Relaxed point defects in ZnGeAs2 (Pmc21)

Each is one defect in a periodic cell, named by the atoms that it adds and removes. Nearby atoms may have rearranged, and its site needn't be the most stable one. Unless it was free, the lattice is the bulk crystal's, which may come from another functional.

Zn in place of one As atom (As23Ge12Zn13, charge -2, atomic moments summing to 0.5 μB), relaxed in r2SCAN:
48
Lattice="0 6.9198 -6.571 0 6.9198 6.571 11.8934 0 0" pbc="T T T"
Zn 11.87 9.284 -4.162
As 9.876 5.729 -4.14
As 2.03 5.757 -4.14
As 5.954 5.752 -4.138
As 3.965 9.2 -4.085
As 7.906 9.196 -4.09
Zn 0.019 4.679 -3.383
Ge 9.973 8.061 -3.358
Zn 3.985 4.645 -3.282
Zn 7.916 4.633 -3.279
Ge 5.938 8.024 -3.316
Ge 1.896 8.087 -3.328
As 5.956 1.173 -0.854
As 0.002 4.677 -0.927
As 2.013 8.093 -0.856
As 5.951 8.077 -0.859
As 9.878 8.071 -0.882
As 11.887 11.477 -0.874
As 1.948 1.196 -0.838
As 9.974 1.197 -0.818
As 3.96 4.565 -0.831
As 7.919 4.558 -0.828
As 3.956 11.518 -0.849
As 7.924 11.518 -0.835
Zn 3.963 2.235 0.038
Zn 7.949 2.235 0.038
Zn 0.019 2.451 0.006
Ge 1.994 5.845 -0.029
Ge 5.943 5.801 -0.029
Ge 9.897 5.833 -0.02
Zn 11.88 9.129 -0.017
Zn 3.973 9.195 0
Zn 7.939 9.184 0.002
Ge 1.973 12.743 -0.009
Ge 5.937 12.741 -0.026
Ge 9.914 12.739 -0.007
As 2.013 5.748 2.425
As 5.96 5.724 2.426
As 9.903 5.736 2.435
As 11.884 9.233 2.446
As 3.98 9.263 2.446
As 7.901 9.255 2.451
Zn 0.018 4.698 3.226
Zn 3.983 4.602 3.26
Zn 7.933 4.594 3.277
Ge 2.004 8.023 3.27
Ge 5.946 8.003 3.259
Ge 9.888 8.014 3.284

Zn in place of one Ge atom (As24Ge11Zn13, charge -2), relaxed in r2SCAN:
48
Lattice="0 6.9198 -6.571 0 6.9198 6.571 11.8934 0 0" pbc="T T T"
As 1.98 5.738 -4.168
As 5.933 5.737 -4.163
As 9.921 5.739 -4.158
As 0.013 9.231 -4.124
As 3.938 9.229 -4.125
As 7.922 9.249 -4.131
Zn 0.038 4.679 -3.255
Zn 3.923 4.677 -3.261
Zn 7.927 4.664 -3.303
Ge 1.979 7.944 -3.28
Ge 5.938 8.006 -3.33
Ge 9.915 8.007 -3.328
As 1.982 1.173 -0.872
As 5.933 1.162 -0.857
As 9.925 1.159 -0.854
As 5.957 8.078 -0.872
As 9.905 8.077 -0.871
As 3.968 4.593 -0.811
As 7.927 4.57 -0.841
As 11.881 4.592 -0.807
As 1.984 8.117 -0.83
As 0.005 11.523 -0.825
As 3.963 11.518 -0.83
As 7.928 11.53 -0.83
Ge 5.915 12.704 -0.06
Ge 9.946 12.702 -0.056
Zn 7.93 2.239 -0.019
Zn 0.039 2.256 -0.017
Zn 3.925 2.258 -0.019
Ge 1.982 5.842 0.007
Ge 5.955 5.818 -0.033
Ge 9.905 5.818 -0.028
Zn 3.997 9.23 -0.037
Zn 7.93 9.204 -0.023
Zn 11.863 9.233 -0.036
Zn 1.987 12.758 -0.035
As 5.947 5.747 2.417
As 9.916 5.748 2.422
As 7.924 9.243 2.447
As 3.961 9.272 2.43
As 11.882 9.273 2.432
As 1.985 5.759 2.462
Zn 3.987 4.622 3.321
Zn 11.877 4.622 3.324
Zn 7.931 4.658 3.289
Ge 5.928 8.021 3.257
Ge 9.925 8.021 3.261
Ge 1.979 8.054 3.298

Zn in place of one Ge atom (As24Ge11Zn13, charge -1, atomic moments summing to 0.6 μB), relaxed in r2SCAN:
48
Lattice="0 6.9198 -6.571 0 6.9198 6.571 11.8934 0 0" pbc="T T T"
As 5.937 5.741 -4.155
As 9.922 5.747 -4.152
As 1.985 5.754 -4.149
As 0.013 9.237 -4.134
As 3.937 9.233 -4.137
As 7.918 9.255 -4.133
Zn 0.033 4.685 -3.266
Zn 3.929 4.682 -3.266
Zn 7.93 4.672 -3.303
Ge 1.974 7.968 -3.268
Ge 5.932 8.016 -3.327
Ge 9.91 8.022 -3.328
As 1.976 1.154 -0.877
As 5.941 1.155 -0.855
As 9.919 1.153 -0.854
As 5.949 8.073 -0.87
As 9.914 8.079 -0.872
As 3.956 4.586 -0.821
As 7.927 4.572 -0.846
As 11.888 4.59 -0.82
As 1.984 8.117 -0.822
As 0.004 11.541 -0.842
As 3.968 11.533 -0.844
As 7.929 11.508 -0.834
Ge 5.931 12.689 -0.05
Zn 0.032 2.241 -0.023
Zn 3.933 2.232 -0.025
Zn 7.934 2.239 -0.016
Ge 1.981 5.827 0.017
Ge 5.952 5.802 -0.025
Ge 9.908 5.808 -0.021
Zn 3.996 9.224 -0.035
Zn 7.933 9.176 -0.017
Zn 11.871 9.228 -0.033
Zn 1.996 12.715 -0.001
Ge 9.933 12.69 -0.047
As 5.952 5.757 2.421
As 9.915 5.759 2.426
As 3.962 9.278 2.426
As 7.922 9.255 2.446
As 11.879 9.279 2.427
As 1.987 5.76 2.469
Zn 3.994 4.63 3.31
Zn 11.871 4.632 3.311
Zn 7.932 4.662 3.288
Ge 5.929 8.034 3.261
Ge 9.914 8.035 3.262
Ge 1.972 8.064 3.286

Ge in place of one Zn atom (As24Ge13Zn11, charge +2), relaxed in r2SCAN:
48
Lattice="0 6.9198 -6.571 0 6.9198 6.571 11.8934 0 0" pbc="T T T"
As 1.981 5.714 -4.135
As 9.899 5.722 -4.141
As 5.942 5.755 -4.137
As 11.891 9.25 -4.105
As 3.973 9.261 -4.096
As 7.911 9.262 -4.099
Zn 3.981 4.65 -3.287
Zn 11.882 4.62 -3.325
Zn 7.904 4.651 -3.287
Ge 2.03 7.976 -3.333
Ge 5.946 8.011 -3.293
Ge 9.862 7.982 -3.334
As 2.027 1.176 -0.855
As 5.944 1.156 -0.855
As 9.858 1.175 -0.858
As 1.968 8.064 -0.882
As 9.927 8.065 -0.882
As 11.889 11.497 -0.864
As 3.983 4.597 -0.841
As 7.893 4.597 -0.842
As 11.885 4.597 -0.848
As 5.946 8.125 -0.846
As 3.954 11.516 -0.83
As 7.926 11.514 -0.833
Zn 4.009 2.32 0.045
Zn 7.878 2.321 0.043
Ge 11.89 2.263 -0.022
Ge 2.033 5.812 -0.003
Ge 9.851 5.809 -0.005
Ge 5.941 5.858 -0.018
Zn 0.001 9.173 -0.025
Zn 3.94 9.184 -0.001
Zn 7.954 9.183 -0.002
Ge 1.966 12.705 -0.007
Ge 5.944 12.738 -0.007
Ge 9.921 12.704 -0.012
As 5.947 5.749 2.423
As 9.891 5.746 2.438
As 2.008 5.751 2.438
As 11.884 9.249 2.426
As 3.963 9.256 2.457
As 7.916 9.257 2.455
Ge 1.972 8.037 3.217
Ge 9.91 8.034 3.217
Zn 0.006 4.717 3.252
Zn 3.984 4.66 3.3
Zn 7.91 4.659 3.297
Ge 5.943 8.005 3.263
